Relaxed structures: P63/mmc Hf(0001) on P63/mmc InSe(0001)

7 cells of Hf(0001) on 4 of InSe(0001), with [1-540] along [11-20]; the film is strained by −4.4% and −4.4% in the plane and +1.8% along its normal. The learned potential PET-MAD placed the film on the substrate, for up to three pairs of terminations. DFT then relaxed up to 6 Å on each side of the interface, with the rest of the substrate held and the rest of the film rigid, and the same atoms of each slab alone.

The interface (Hf35In24Se24), relaxed in r2SCAN+rVV10:
83
Lattice="8.0513 0 0 -4.0256 6.9726 0 0 0 48" pbc="T T F"
Se 0.006 2.33 6.904
Se 4.032 2.33 6.904
Se -2.006 5.816 6.904
Se 2.019 5.816 6.904
In 2.019 1.17 8.173
In 6.044 1.17 8.173
In 0.006 4.656 8.173
In 4.032 4.656 8.173
In 2.013 1.162 10.971
In 6.038 1.162 10.971
In 0 4.648 10.971
In 4.026 4.648 10.971
Se 0 2.324 12.239
Se 4.026 2.324 12.239
Se -2.013 5.81 12.239
Se 2.013 5.81 12.239
Se 2.013 1.162 15.368
Se 6.038 1.162 15.368
Se 0 4.648 15.368
Se 4.026 4.648 15.368
In 0 2.324 16.636
In 4.026 2.324 16.636
In -2.013 5.81 16.636
In 2.013 5.81 16.636
In 0 2.324 19.427
In 4.026 2.324 19.427
In -2.013 5.81 19.427
In 2.013 5.81 19.427
Se 2.013 1.162 20.694
Se 6.038 1.162 20.694
Se 0 4.648 20.694
Se 4.026 4.648 20.694
Se 0 2.324 23.823
Se 4.026 2.324 23.823
Se -2.013 5.81 23.823
Se 2.013 5.81 23.823
In 6.054 1.179 25.083
In 1.991 1.189 25.194
In -0.095 4.604 25.191
In 4.185 4.564 25.153
In 2.196 5.444 26.789
In -1.139 4.004 28.008
In 6.491 0.989 28.07
In 1.633 1.381 28.096
Se 4.342 2.6 28.865
Se 4.672 5.763 28.896
Se -0.333 6.582 28.956
Se 1.622 4.179 29.084
Hf -0.289 2.011 30.626
Hf 4.918 0.937 30.919
Hf 5.418 3.983 30.921
Hf 3.003 5.922 30.899
Hf 2.586 2.811 30.997
Hf 0.115 4.936 31.027
Hf -2.112 6.96 30.955
Hf 0.199 0.311 33.378
Hf 6.018 2.295 33.373
Hf 0.817 3.235 33.391
Hf 3.68 4.277 33.425
Hf 3.151 1.263 33.469
Hf -1.521 5.279 33.505
Hf 1.378 6.257 33.478
Hf 4.849 0.954 36.068
Hf -0.327 1.95 36.068
Hf 2.548 2.946 36.068
Hf 5.424 3.942 36.068
Hf 0.248 4.938 36.068
Hf 3.123 5.934 36.068
Hf -2.052 6.93 36.068
Hf 0.246 0.284 38.665
Hf 3.122 1.28 38.665
Hf 5.997 2.276 38.665
Hf 0.821 3.272 38.665
Hf 3.697 4.268 38.665
Hf -1.479 5.264 38.665
Hf 1.397 6.26 38.665
Hf 4.85 0.947 41.152
Hf -0.326 1.943 41.152
Hf 2.55 2.939 41.152
Hf 5.425 3.935 41.152
Hf 0.249 4.931 41.152
Hf 3.125 5.927 41.152
Hf -2.051 6.923 41.152

The strained slab of P63/mmc Hf(0001) alone (Hf35), relaxed in r2SCAN+rVV10:
35
Lattice="8.0513 0 0 -4.0256 6.9726 0 0 0 24" pbc="T T F"
Hf 1.968 0.053 6.909
Hf 4.843 1.049 6.91
Hf -0.333 2.045 6.907
Hf 2.543 3.041 6.909
Hf 5.418 4.037 6.91
Hf 0.242 5.033 6.91
Hf 3.118 6.029 6.91
Hf 0.268 0.392 9.348
Hf 3.144 1.388 9.349
Hf 6.02 2.383 9.348
Hf 0.843 3.379 9.348
Hf 3.719 4.375 9.349
Hf -1.457 5.372 9.349
Hf 1.418 6.368 9.349
Hf 1.999 0.02 12.002
Hf 4.875 1.016 12.002
Hf -0.301 2.012 12.002
Hf 2.574 3.008 12.002
Hf 5.449 4.004 12.002
Hf 0.274 5 12.002
Hf 3.149 5.996 12.002
Hf 0.272 0.346 14.6
Hf 3.148 1.342 14.6
Hf 6.023 2.338 14.6
Hf 0.847 3.334 14.6
Hf 3.723 4.33 14.6
Hf -1.453 5.327 14.6
Hf 1.422 6.323 14.6
Hf 2 0.013 17.086
Hf 4.876 1.009 17.086
Hf -0.3 2.005 17.086
Hf 2.575 3.001 17.086
Hf 5.451 3.997 17.086
Hf 0.275 4.993 17.086
Hf 3.151 5.989 17.086
